Relaxed structures: P4/nmm Ba2OTe(001) on Pmc21 AlGaN2(010) [wurtzite (10-10)]

3 cells of Ba2OTe(001) on 5 of AlGaN2(010), with [100] along [001]; the film is strained by +3.9% and +0.9% in the plane and −0.6% along its normal. The learned potential PET-MAD placed the film on the substrate, for up to three pairs of terminations. DFT then relaxed up to 6 Å on each side of the interface, with the rest of the substrate held and the rest of the film rigid, and the same atoms of each slab alone.

The strained slab of P4/nmm Ba2OTe(001) alone (24 Ba, 12 O and 12 Te atoms), relaxed in r2SCAN+rVV10:
48
Lattice="0 5.0877 0 -15.7073 0 0 0 0 30.24" pbc="T T F"
Ba -15.104 4.848 6.918
Ba -9.869 4.847 6.918
Ba -4.633 4.848 6.918
Te -12.488 2.305 7.231
Te -7.252 2.305 7.231
Te -2.017 2.305 7.23
O -15.106 4.848 9.281
O -9.869 4.849 9.281
O -4.633 4.849 9.282
Ba -12.487 4.848 10.118
Ba -7.251 4.848 10.117
Ba -2.016 4.849 10.117
Ba -15.107 2.305 10.202
Ba -9.869 2.305 10.201
Ba -4.634 2.306 10.204
O -12.488 2.301 11.028
O -7.252 2.301 11.028
O -2.016 2.301 11.028
Te -15.105 4.845 13.119
Te -9.869 4.845 13.119
Te -4.634 4.845 13.119
Ba -12.488 2.301 13.455
Ba -7.252 2.301 13.455
Ba -2.017 2.301 13.455
Ba -15.107 4.845 16.788
Ba -9.871 4.845 16.788
Ba -4.635 4.845 16.788
Te -12.488 2.301 17.122
Te -7.252 2.301 17.122
Te -2.017 2.301 17.122
O -15.107 4.844 19.214
O -9.871 4.844 19.214
O -4.635 4.844 19.214
Ba -12.501 4.844 20.032
Ba -7.265 4.844 20.032
Ba -2.029 4.844 20.032
Ba -15.115 2.3 20.102
Ba -9.879 2.3 20.102
Ba -4.643 2.3 20.102
O -12.481 2.306 20.939
O -7.245 2.306 20.939
O -2.01 2.306 20.939
Te -15.1 4.847 22.993
Te -9.864 4.847 22.993
Te -4.629 4.847 22.993
Ba -12.481 2.304 23.308
Ba -7.246 2.304 23.308
Ba -2.01 2.304 23.308
